Relaxed structures: bilayer HfS2

The layers stand free in vacuum.

The bilayer (2 Hf and 4 S atoms), relaxed in r2SCAN+rVV10:
6
Lattice="3.6317 0 0 -1.8159 3.1452 0 0 0 25.92" pbc="T T F"
S 1.816 1.048 8.572
Hf 0 0 10.009
S 0 2.097 11.447
S 1.816 1.048 14.473
Hf 0 0 15.911
S 0 2.097 17.348

One layer alone (1 Hf and 2 S atoms), relaxed in r2SCAN+rVV10:
3
Lattice="3.6317 0 0 -1.8159 3.1452 0 0 0 25.92" pbc="T T F"
S 1.816 1.048 14.473
Hf 0 0 15.911
S 0 2.097 17.348
